Relaxed point defects in ZnSiAl6In8P16 (P-4)

Each is one defect in a periodic cell, named by the atoms that it adds and removes. Nearby atoms may have rearranged, and its site needn't be the most stable one. Unless it was free, the lattice is the bulk crystal's, which may come from another functional.

In in place of one P atom (Al12In17P31Si2Zn2, charge -2), loosely relaxed in r2SCAN+rVV10:
64
Lattice="-8.0158 -8.0158 0 8.0158 -8.0158 0 0 -8.0158 11.236" pbc="T T T"
Si -4.047 -11.988 0.043
Si 3.977 -12.048 0.021
Zn 0.022 -8.009 0.004
In 4.042 -8.031 0.034
In -4 -8.016 0.111
P -2.174 -3.936 1.349
P 2.172 -12.102 1.388
P -2.17 -11.921 1.354
P -1.855 -8.133 1.402
P 6.15 -8.139 1.383
P -6.153 -7.894 1.373
P 1.916 -7.897 1.377
P 2.148 -4.1 1.373
Al 2 -14.038 2.749
In -2.029 -14.075 2.786
In -6.055 -9.98 2.763
Al -2.036 -10.001 2.791
In 2.03 -9.955 2.811
Al 5.958 -10.005 2.769
In -2.002 -6.065 2.831
Al 2.058 -6.034 2.775
P -3.96 -9.966 4.141
P -0.148 -18.144 4.175
P -4.112 -14.14 4.231
P 3.849 -14.103 4.151
P 0.109 -13.946 4.173
P -0.1 -10.159 4.15
P 4.124 -9.928 4.238
P 0.166 -5.887 4.153
Al 3.862 -16.056 5.466
In 4.047 -12.059 5.635
In -3.965 -12.017 5.627
Al 0.021 -12.042 5.562
Al 3.99 -8.026 5.631
Al 0.024 -4.009 5.571
In -0.079 -16.043 5.672
In -0.068 -8.023 5.693
P 2.068 -16.157 7.015
P -1.844 -12.197 6.986
P 6.17 -12.031 7.013
P -6.096 -11.933 6.991
P 1.916 -11.931 6.991
P -2.199 -15.906 7.08
P 2.161 -8.147 7.061
In -2.342 -7.815 7.148
Al 2.016 -18.078 8.425
In -6.061 -14.029 8.44
Al -1.979 -14 8.446
In 2.008 -14.026 8.429
In -1.92 -10.106 8.448
Al 1.995 -10.065 8.443
In -1.94 -18.003 8.466
Al 6.057 -13.81 8.558
P 0.159 -17.892 9.83
P -0.103 -14.169 9.817
P -0.081 -22.098 9.9
P 3.928 -18.261 9.898
P -4.095 -18.187 9.894
P -3.909 -13.876 9.892
P 4.113 -13.794 9.934
P 0.167 -9.948 9.869
In 0.002 -12.06 11.149
In 0.036 -19.988 11.185
Zn -0.006 -8.022 11.192

In in place of one P atom (Al12In17P31Si2Zn2, charge -1, atomic moments summing to 0.5 μB), loosely relaxed in r2SCAN+rVV10:
64
Lattice="-8.0158 -8.0158 0 8.0158 -8.0158 0 0 -8.0158 11.236" pbc="T T T"
Si 3.981 -12.051 0.005
Si -4.039 -11.988 0.039
Zn 0.006 -0.009 -0.001
In -4.002 -8.018 0.105
In 4.022 -8.05 0.08
P 2.161 -12.105 1.349
P -2.176 -3.934 1.341
P -2.171 -11.924 1.354
P -1.861 -8.135 1.395
P 6.148 -8.138 1.391
P -6.141 -7.898 1.395
P 1.893 -7.898 1.387
P 2.167 -4.089 1.382
Al 1.985 -14.023 2.739
In -2.03 -14.074 2.792
In -6.036 -9.976 2.796
Al -2.038 -9.995 2.786
In 2.038 -9.969 2.793
Al 5.964 -10.011 2.767
In -1.999 -6.065 2.813
Al 2.069 -6.033 2.776
P 3.843 -14.059 4.121
P -0.091 -10.18 4.127
P 0.168 -5.896 4.14
P -0.15 -18.165 4.181
P -4.106 -14.124 4.239
P 0.104 -13.935 4.178
P -3.933 -9.923 4.182
P 4.128 -9.918 4.228
Al 3.817 -15.971 5.456
Al -4.004 -16.035 5.624
In -0.066 -16.049 5.643
In -3.978 -12.002 5.631
Al 0.004 -12.034 5.574
In 4.011 -12.036 5.62
In 0.023 -8.053 5.62
Al 0.02 -4.036 5.573
P 2.061 -16.151 7.024
P -1.865 -12.132 7.015
P 6.137 -12.115 6.999
P -6.108 -11.936 6.992
P 1.9 -11.926 6.995
P -2.166 -15.908 7.069
P 2.184 -8.15 7.057
In -2.262 -7.852 7.059
Al 2.008 -18.082 8.419
In -1.944 -18.034 8.446
In -6.06 -14.032 8.425
Al -1.984 -13.986 8.445
In 1.97 -14.019 8.425
Al 2.005 -10.064 8.441
Al 6.014 -13.806 8.636
In -1.879 -10.075 8.565
P 0.148 -17.898 9.816
P -0.118 -14.166 9.825
P -0.091 -22.139 9.885
P -4.087 -18.194 9.886
P 3.917 -18.246 9.898
P -3.917 -13.881 9.882
P 0.214 -9.943 9.913
P 4.065 -13.827 9.953
In 0.016 -19.994 11.164
Zn 0.01 -16.032 11.234
In 0.013 -12.069 11.169

In in place of one Zn atom (Al12In17P32Si2Zn, charge +1), loosely relaxed in r2SCAN+rVV10:
64
Lattice="-8.0158 -8.0158 0 8.0158 -8.0158 0 0 -8.0158 11.236" pbc="T T T"
In -3.95 -8.027 0.07
In 3.952 -8.017 0.067
P 2.177 -12.113 1.354
P -2.171 -11.93 1.351
P -1.852 -8.135 1.397
P 1.854 -7.9 1.395
P 2.177 -4.107 1.351
P -2.171 -3.923 1.355
P 6.026 -8.125 1.468
P -6.022 -7.91 1.472
In -2.033 -14.031 2.839
Al 2.056 -14.019 2.813
In -5.977 -10.022 2.841
Al -2.041 -9.992 2.781
In 2.023 -9.965 2.803
Al 5.96 -10.031 2.81
In -2.019 -6.068 2.803
Al 2.041 -6.045 2.782
P -0.121 -18.154 4.176
P -4.13 -14.131 4.237
P 3.912 -14.129 4.236
P 0.126 -13.919 4.179
P -0.12 -10.143 4.174
P -3.88 -9.923 4.238
P 4.108 -9.923 4.237
P 0.125 -5.898 4.175
Al -4.006 -16.036 5.627
In 0.001 -16.037 5.637
Al 4.002 -16.034 5.626
In -4.005 -12.028 5.623
Al 0.001 -12.026 5.588
In 4.011 -12.027 5.622
In 0.001 -8.021 5.62
Al -0.002 -4.016 5.588
P -1.892 -12.141 6.991
P 6.122 -12.118 6.992
P -6.119 -11.912 6.987
P 1.9 -11.936 6.988
P 2.136 -16.145 7.061
P -2.134 -15.92 7.059
P 2.133 -8.129 7.057
P -2.132 -7.905 7.054
In -1.947 -18.057 8.442
Al 1.972 -18.078 8.432
In -6.013 -13.995 8.411
Al -1.978 -13.99 8.435
In 1.947 -14.007 8.443
Al 5.996 -13.98 8.407
In -2.002 -10.054 8.408
Al 2.015 -10.073 8.404
P -0.12 -22.055 9.76
P 0.13 -17.897 9.833
P -0.129 -14.166 9.833
P 0.12 -10.01 9.759
P -4.1 -18.201 9.872
P 3.904 -18.201 9.874
P -3.904 -13.871 9.882
P 4.1 -13.87 9.875
In 0.007 -19.988 11.176
Zn -0.001 -16.029 11.224
In -0.002 -12.077 11.177
Si -4.008 -12.026 11.229
Si 4.008 -12.026 11.224
In 0.003 -8.017 11.233

In in place of one Si atom (Al12In17P32SiZn2, charge -1), relaxed in r2SCAN+rVV10:
64
Lattice="-8.0158 -8.0158 0 8.0158 -8.0158 0 0 -8.0158 11.236" pbc="T T T"
In -4.005 -8.046 0.087
In 4.006 -7.997 0.089
P -2.187 -11.929 1.347
P 2.191 -4.104 1.344
P -1.871 -8.134 1.405
P 6.144 -8.139 1.397
P -6.143 -7.896 1.396
P 1.872 -7.9 1.403
P 1.978 -12.119 1.478
P -1.971 -3.916 1.481
In -2.025 -14.076 2.79
Al 1.985 -14.053 2.811
In -5.99 -9.974 2.79
Al -2.052 -9.995 2.785
In 1.98 -9.974 2.826
Al 6.026 -9.996 2.811
In -1.98 -6.062 2.827
Al 2.049 -6.038 2.782
P -0.085 -18.144 4.206
P -4.113 -14.132 4.23
P 3.894 -14.128 4.203
P 0.085 -13.927 4.21
P -0.156 -10.134 4.208
P -3.903 -9.919 4.233
P 4.121 -9.924 4.205
P 0.158 -5.909 4.205
In 0.002 -16.037 5.626
Al 4.005 -16.015 5.612
Al -7.998 -12.028 5.603
In -4.006 -12.027 5.635
Al -0.021 -12.03 5.607
In 4.009 -12.027 5.608
In 0.001 -8.02 5.629
Al 4.007 -8.036 5.61
P 2.121 -16.111 7.026
P -2.119 -15.959 7.022
P -1.898 -12.129 7.026
P 6.125 -12.12 6.995
P -6.116 -11.922 7.02
P 1.893 -11.931 6.994
P 2.126 -8.162 7.03
P -2.124 -7.867 7.027
Al 1.979 -18.025 8.405
In -6.056 -14.049 8.425
Al -1.981 -14.044 8.405
Al 6.036 -13.978 8.434
Al 1.977 -10.071 8.431
In -1.957 -9.997 8.425
In -1.954 -18.059 8.456
In 1.958 -14.007 8.457
P -0.126 -22.164 9.827
P 3.905 -18.007 9.751
P 0.136 -17.912 9.833
P -3.903 -14.062 9.753
P -0.132 -14.149 9.832
P 0.129 -9.898 9.827
P -4.11 -18.215 9.88
P 4.112 -13.856 9.884
In -0.023 -20.039 11.158
Zn -0.001 -16.029 11.229
In -4.005 -12.026 11.232
In 0.026 -12.023 11.158
Si 4.009 -12.026 11.228
Zn -0.001 -8.014 11.226
